Relaxed structures from a DFT study of CH3N adsorbed on Ni/Si-terminated NiSi(111)

They can include metastable forms and reference structures, such as a clean host or a free molecule. Learned potentials proposed many of the starting structures, and made any amorphous part.

A slab (CH3NNi42Si48), relaxed in rev-vdW-DF2 with the first 51 atoms held:
95
Lattice="12.2077 0 0 -3.6401 9.4845 0 0 0 25" pbc="T T F"
Si 10.925 0.632 6
Si 5.643 3.794 6
Si 0.36 6.955 6
Ni 10.224 2.833 6.214
Ni 4.942 5.995 6.214
Ni -0.341 9.156 6.214
Si 5.426 0.475 6.349
Si 0.144 3.637 6.349
Si 7.069 6.798 6.349
Si 1.746 1.488 6.425
Si 8.671 4.65 6.425
Si 3.389 7.811 6.425
Ni 3.874 2.291 6.56
Ni -1.409 5.453 6.56
Ni 5.516 8.614 6.56
Si 8.455 1.331 6.774
Si 3.172 4.492 6.774
Si -2.11 7.654 6.774
Ni 6.365 2.25 7.511
Ni 1.083 5.412 7.511
Ni 8.008 8.573 7.511
Ni -0.119 1.743 7.78
Ni 6.806 4.905 7.78
Ni 1.523 8.066 7.78
Si 9.998 2.662 8.517
Si 4.716 5.824 8.517
Si -0.567 8.985 8.517
Ni 2.372 1.702 8.731
Ni 9.297 4.863 8.731
Ni 4.015 8.025 8.731
Si 6.102 0.357 8.942
Si 4.499 2.505 8.866
Si 0.82 3.518 8.942
Si -0.783 5.667 8.866
Si 7.745 6.68 8.942
Si 6.142 8.828 8.866
Ni 8.229 1.16 9.077
Ni 2.947 4.321 9.077
Ni -2.336 7.483 9.077
Si 0.603 0.2 9.291
Si 7.528 3.361 9.291
Si 2.246 6.522 9.291
Ni 10.721 1.119 10.028
Ni 5.438 4.28 10.028
Ni 0.156 7.441 10.028
Ni 4.236 0.612 10.296
Ni -1.046 3.773 10.296
Ni 5.879 6.934 10.296
Si 2.147 1.531 11.033
Si 9.072 4.692 11.033
Si 3.789 7.854 11.033
Ni 6.722 0.548 11.221
Ni 1.441 3.72 11.227
Ni 8.381 6.887 11.205
Si 8.855 1.339 11.415
Si 3.571 4.501 11.42
Si -1.697 7.676 11.407
Si 5.171 2.357 11.507
Si -0.107 5.529 11.472
Si 6.814 8.689 11.498
Ni 0.381 0.002 11.566
Ni 7.306 3.168 11.581
Ni 2.034 6.33 11.591
Si -0.32 2.221 11.794
Si 6.639 5.396 11.766
Si 1.31 8.556 11.794
Ni 9.759 3.134 12.547
Ni 4.487 6.288 12.526
Ni -0.81 9.468 12.559
Ni -2.001 5.788 12.831
Ni 3.292 2.637 12.878
Ni 4.909 8.935 12.866
Si 6.527 0.313 13.626
Si 1.235 3.393 13.612
Si 8.217 6.651 13.612
Ni 0.433 5.722 13.675
Ni 7.354 8.86 13.725
Ni 5.705 2.548 13.763
Si 0.917 0.096 13.935
Ni 6.505 5.029 13.949
Si 9.474 1.238 14.026
Ni -0.544 1.875 13.984
Si 7.854 3.162 13.961
Si 4.318 4.423 14.027
Si 2.597 6.516 13.979
Si -1.095 7.57 14.035
Ni 1.104 8.237 13.996
Si -1.069 4.104 14.209
Si 5.852 7.219 14.206
Si 4.164 0.949 14.268
N 3.293 5.37 15.119
H 2.169 3.948 16.246
C 2.71 4.905 16.376
H 1.991 5.645 16.758
H 3.502 4.755 17.127

A slab (CH3NNi42Si48), relaxed in rev-vdW-DF2 with the first 51 atoms held:
95
Lattice="12.2077 0 0 -3.6401 9.4845 0 0 0 25" pbc="T T F"
Si 10.925 0.632 6
Si 5.643 3.794 6
Si 0.36 6.955 6
Ni 10.224 2.833 6.214
Ni 4.942 5.995 6.214
Ni -0.341 9.156 6.214
Si 5.426 0.475 6.349
Si 0.144 3.637 6.349
Si 7.069 6.798 6.349
Si 1.746 1.488 6.425
Si 8.671 4.65 6.425
Si 3.389 7.811 6.425
Ni 3.874 2.291 6.56
Ni -1.409 5.453 6.56
Ni 5.516 8.614 6.56
Si 8.455 1.331 6.774
Si 3.172 4.492 6.774
Si -2.11 7.654 6.774
Ni 6.365 2.25 7.511
Ni 1.083 5.412 7.511
Ni 8.008 8.573 7.511
Ni -0.119 1.743 7.78
Ni 6.806 4.905 7.78
Ni 1.523 8.066 7.78
Si 9.998 2.662 8.517
Si 4.716 5.824 8.517
Si -0.567 8.985 8.517
Ni 2.372 1.702 8.731
Ni 9.297 4.863 8.731
Ni 4.015 8.025 8.731
Si 6.102 0.357 8.942
Si 4.499 2.505 8.866
Si 0.82 3.518 8.942
Si -0.783 5.667 8.866
Si 7.745 6.68 8.942
Si 6.142 8.828 8.866
Ni 8.229 1.16 9.077
Ni 2.947 4.321 9.077
Ni -2.336 7.483 9.077
Si 0.603 0.2 9.291
Si 7.528 3.361 9.291
Si 2.246 6.522 9.291
Ni 10.721 1.119 10.028
Ni 5.438 4.28 10.028
Ni 0.156 7.441 10.028
Ni 4.236 0.612 10.296
Ni -1.046 3.773 10.296
Ni 5.879 6.934 10.296
Si 2.147 1.531 11.033
Si 9.072 4.692 11.033
Si 3.789 7.854 11.033
Ni 6.722 0.548 11.221
Ni 1.441 3.72 11.227
Ni 8.381 6.887 11.205
Si 8.855 1.338 11.415
Si 3.571 4.501 11.42
Si -1.697 7.676 11.407
Si 5.171 2.357 11.507
Si -0.107 5.529 11.472
Si 6.814 8.689 11.498
Ni 0.381 0.002 11.566
Ni 7.306 3.168 11.581
Ni 2.034 6.33 11.591
Si -0.319 2.221 11.794
Si 6.639 5.396 11.766
Si 1.31 8.556 11.794
Ni 9.76 3.134 12.547
Ni 4.487 6.288 12.527
Ni -0.81 9.468 12.558
Ni -2.001 5.788 12.831
Ni 3.292 2.637 12.879
Ni 4.909 8.935 12.866
Si 6.527 0.312 13.627
Si 1.235 3.392 13.613
Si 8.217 6.65 13.612
Ni 0.433 5.723 13.675
Ni 7.354 8.859 13.725
Ni 5.705 2.547 13.763
Si 0.916 0.095 13.935
Ni 6.506 5.028 13.949
Si 9.474 1.238 14.026
Ni -0.544 1.874 13.984
Si 7.854 3.16 13.962
Si 4.318 4.423 14.027
Si 2.596 6.515 13.979
Si -1.095 7.57 14.036
Ni 1.104 8.237 13.995
Si -1.069 4.104 14.208
Si 5.851 7.218 14.206
Si 4.164 0.948 14.267
N 3.294 5.37 15.119
H 2.158 3.954 16.241
C 2.709 4.905 16.375
H 2.001 5.652 16.764
H 3.501 4.741 17.122

A slab (CH3NNi42Si48), relaxed in rev-vdW-DF2 with the first 51 atoms held:
95
Lattice="12.2077 0 0 -3.6401 9.4845 0 0 0 25" pbc="T T F"
Si 10.925 0.632 6
Si 5.643 3.794 6
Si 0.36 6.955 6
Ni 10.224 2.833 6.214
Ni 4.942 5.995 6.214
Ni -0.341 9.156 6.214
Si 5.426 0.475 6.349
Si 0.144 3.637 6.349
Si 7.069 6.798 6.349
Si 1.746 1.488 6.425
Si 8.671 4.65 6.425
Si 3.389 7.811 6.425
Ni 3.874 2.291 6.56
Ni -1.409 5.453 6.56
Ni 5.516 8.614 6.56
Si 8.455 1.331 6.774
Si 3.172 4.492 6.774
Si -2.11 7.654 6.774
Ni 6.365 2.25 7.511
Ni 1.083 5.412 7.511
Ni 8.008 8.573 7.511
Ni -0.119 1.743 7.78
Ni 6.806 4.905 7.78
Ni 1.523 8.066 7.78
Si 9.998 2.662 8.517
Si 4.716 5.824 8.517
Si -0.567 8.985 8.517
Ni 2.372 1.702 8.731
Ni 9.297 4.863 8.731
Ni 4.015 8.025 8.731
Si 6.102 0.357 8.942
Si 4.499 2.505 8.866
Si 0.82 3.518 8.942
Si -0.783 5.667 8.866
Si 7.745 6.68 8.942
Si 6.142 8.828 8.866
Ni 8.229 1.16 9.077
Ni 2.947 4.321 9.077
Ni -2.336 7.483 9.077
Si 0.603 0.2 9.291
Si 7.528 3.361 9.291
Si 2.246 6.522 9.291
Ni 10.721 1.119 10.028
Ni 5.438 4.28 10.028
Ni 0.156 7.441 10.028
Ni 4.236 0.612 10.296
Ni -1.046 3.773 10.296
Ni 5.879 6.934 10.296
Si 2.147 1.531 11.033
Si 9.072 4.692 11.033
Si 3.789 7.854 11.033
Ni 6.715 0.563 11.213
Ni 1.461 3.709 11.218
Ni 8.356 6.902 11.29
Si 8.848 1.357 11.403
Si 3.595 4.523 11.422
Si -1.71 7.678 11.402
Si 6.777 8.705 11.44
Si 5.165 2.374 11.507
Si -0.066 5.517 11.455
Ni 0.372 0.004 11.582
Ni 7.302 3.176 11.58
Ni 2.039 6.336 11.581
Si -0.317 2.232 11.809
Si 6.597 5.381 11.804
Si 1.326 8.559 11.798
Ni 9.767 3.133 12.529
Ni 4.502 6.33 12.567
Ni -0.837 9.467 12.602
Ni -1.965 5.713 12.749
Ni 4.864 8.986 12.832
Ni 3.281 2.663 12.865
Si 6.506 0.345 13.622
Si 1.251 3.476 13.634
Ni 7.271 9.017 13.604
Ni 0.447 5.696 13.719
Si 8.328 6.768 13.714
Ni 5.693 2.575 13.752
Si 0.883 0.167 13.93
Si 7.836 3.239 13.946
Si 2.575 6.413 13.949
Si -0.997 7.471 13.905
Ni -0.562 1.935 14.022
Ni 6.473 5.114 14.03
Ni 1.131 8.235 14.002
Si 9.42 1.308 14.054
Si 4.237 4.463 14.055
Si 5.894 7.324 14.183
Si 4.144 0.956 14.273
Si -1.124 4.125 14.254
N -2.557 7.935 14.778
C -2.665 7.812 16.25
H -2.519 6.762 16.55
H 8.545 8.143 16.576
H -1.901 8.432 16.742

A slab (CH3NNi42Si48), relaxed in rev-vdW-DF2 with the first 51 atoms held:
95
Lattice="12.2077 0 0 -3.6401 9.4845 0 0 0 25" pbc="T T F"
Si 10.925 0.632 6
Si 5.643 3.794 6
Si 0.36 6.955 6
Ni 10.224 2.833 6.214
Ni 4.942 5.995 6.214
Ni -0.341 9.156 6.214
Si 5.426 0.475 6.349
Si 0.144 3.637 6.349
Si 7.069 6.798 6.349
Si 1.746 1.488 6.425
Si 8.671 4.65 6.425
Si 3.389 7.811 6.425
Ni 3.874 2.291 6.56
Ni -1.409 5.453 6.56
Ni 5.516 8.614 6.56
Si 8.455 1.331 6.774
Si 3.172 4.492 6.774
Si -2.11 7.654 6.774
Ni 6.365 2.25 7.511
Ni 1.083 5.412 7.511
Ni 8.008 8.573 7.511
Ni -0.119 1.743 7.78
Ni 6.806 4.905 7.78
Ni 1.523 8.066 7.78
Si 9.998 2.662 8.517
Si 4.716 5.824 8.517
Si -0.567 8.985 8.517
Ni 2.372 1.702 8.731
Ni 9.297 4.863 8.731
Ni 4.015 8.025 8.731
Si 6.102 0.357 8.942
Si 4.499 2.505 8.866
Si 0.82 3.518 8.942
Si -0.783 5.667 8.866
Si 7.745 6.68 8.942
Si 6.142 8.828 8.866
Ni 8.229 1.16 9.077
Ni 2.947 4.321 9.077
Ni -2.336 7.483 9.077
Si 0.603 0.2 9.291
Si 7.528 3.361 9.291
Si 2.246 6.522 9.291
Ni 10.721 1.119 10.028
Ni 5.438 4.28 10.028
Ni 0.156 7.441 10.028
Ni 4.236 0.612 10.296
Ni -1.046 3.773 10.296
Ni 5.879 6.934 10.296
Si 2.147 1.531 11.033
Si 9.072 4.692 11.033
Si 3.789 7.854 11.033
Ni 1.435 3.72 11.217
Ni 8.371 6.876 11.238
Ni 6.718 0.57 11.287
Si 8.859 1.364 11.401
Si 3.573 4.526 11.41
Si -1.693 7.677 11.42
Si 6.849 8.7 11.424
Si 5.143 2.387 11.482
Si -0.112 5.531 11.502
Ni 0.408 0.011 11.581
Ni 7.298 3.163 11.556
Ni 2.02 6.332 11.573
Si -0.318 2.231 11.805
Si 6.587 5.38 11.806
Si 1.316 8.534 11.789
Ni 2.878 0.006 12.556
Ni 4.46 6.32 12.563
Ni 9.706 3.124 12.679
Ni 4.99 8.87 12.735
Ni 3.251 2.647 12.852
Ni -1.997 5.779 12.86
Si 6.491 0.459 13.641
Si 1.241 3.5 13.617
Si 8.209 6.582 13.637
Ni 7.437 8.842 13.645
Ni 5.691 2.664 13.692
Ni 0.428 5.749 13.733
Si 7.81 3.575 13.847
Si 0.975 0.116 13.944
Si 9.564 1.127 13.923
Si 2.557 6.473 13.948
Ni -0.514 1.899 14.014
Si 4.102 4.457 14.046
Ni 6.285 5.138 14.015
Si -1.054 7.608 14.026
Ni 1.16 8.294 14.002
Si 5.892 7.297 14.191
Si 4.159 1.014 14.297
Si -1.076 4.125 14.304
N 8.006 0.498 14.606
C 7.978 0.001 15.995
H 3.731 8.568 16.065
H 5.356 9.271 16.356
H 7.528 0.767 16.649
